Relaxed structures: Im-3m W(100) on I4/mmm WSi2(001)

1 cell of W(100) on 1 of WSi2(001), with [010] along [100]; the film is strained by +1.4% and +1.4% in the plane and −0.9% along its normal. The learned potential PET-MAD placed the film on the substrate, for up to three pairs of terminations. DFT then relaxed up to 6 Å on each side of the interface, with the rest of the substrate held and the rest of the film rigid, and the same atoms of each slab alone.

The interface (Si6W11), relaxed in r2SCAN+rVV10:
17
Lattice="3.2036 0 0 0 3.2036 0 0 0 35.84" pbc="T T F"
Si 1.607 1.6 6.66
W 0.003 3.203 7.937
Si 1.605 1.6 9.187
Si 0.001 3.203 10.492
W 1.602 1.602 11.782
Si 0 0 13.087
Si 1.602 1.602 14.427
W 0 0.001 15.7
Si 1.602 1.603 17.127
W 0 0.002 18.517
W 1.602 1.604 20.012
W 0 0.002 21.596
W 1.602 1.604 23.135
W 0 0.002 24.719
W 1.603 1.604 26.241
W 0.003 0.003 27.886
W 1.609 1.604 29.244

The strained slab of Im-3m W(100) alone (W8), relaxed in r2SCAN+rVV10:
8
Lattice="3.2036 0 0 0 3.2036 0 0 0 24" pbc="T T F"
W 0 0.006 6.707
W 1.601 1.608 8.068
W 3.203 0.006 9.671
W 1.601 1.608 11.211
W 3.202 0.006 12.795
W 1.601 1.608 14.316
W 0.001 0.007 15.961
W 1.607 1.608 17.319
